Relaxed crystal structures

AgSe (R-3m), relaxed in r2SCAN+rVV10:
{"group": "R-3m", "cell": {"a": 4.444, "c": 17.3}, "sites": [["Se", "6c", 0, 0, 0.0728], ["Ag", "6c", 0, 0, 0.2392]]}

NaAgSe (P4/nmm), relaxed in r2SCAN+rVV10:
{"group": "P4/nmm", "origin": 2, "cell": {"a": 4.188, "c": 7.262}, "sites": [["Ag", "2a", 0.75, 0.25, 0], ["Se", "2c", 0.25, 0.25, 0.2531], ["Na", "2c", 0.25, 0.25, 0.6573]]}

AgTaSe3 (Cmcm), relaxed in r2SCAN+rVV10:
{"group": "Cmcm", "cell": {"a": 3.521, "b": 14.557, "c": 8.2}, "sites": [["Ag", "4a", 0, 0, 0], ["Ta", "4c", 0, 0.2621, 0.25], ["Se", "4c", 0, 0.8985, 0.25], ["Se", "8f", 0, 0.67, 0.0691]]}

AgTaSe2 (P63mc), relaxed in r2SCAN+rVV10:
{"group": "P6_3mc", "cell": {"a": 3.458, "c": 15.62}, "sites": [["Ta", "2b", "1/3", "2/3", 0.25], ["Ag", "2b", "1/3", "2/3", 0.4834], ["Se", "2b", "1/3", "2/3", 0.6454], ["Se", "2b", "1/3", "2/3", 0.8574]]}

AgTaSe2 (P63/mmc), relaxed in r2SCAN+rVV10:
{"group": "P6_3/mmc", "cell": {"a": 3.429, "c": 16.644}, "sites": [["Ta", "2c", "1/3", "2/3", 0.25], ["Ag", "2a", 0, 0, 0], ["Se", "4e", 0, 0, 0.1509]]}

TlAg3Se2 (C2/m), relaxed in r2SCAN+rVV10:
{"group": "C2/m", "cell": {"a": 16.365, "b": 4.282, "c": 8.719, "beta": 114.51}, "sites": [["Tl", "4i", 0.635, 0, 0.0469], ["Ag", "4i", 0.5568, 0, 0.4046], ["Ag", "4i", 0.0914, 0, 0.6516], ["Ag", "4i", 0.1879, 0, 0.4431], ["Se", "4i", 0.0179, 0, 0.2026], ["Se", "4i", 0.7046, 0, 0.7126]]}
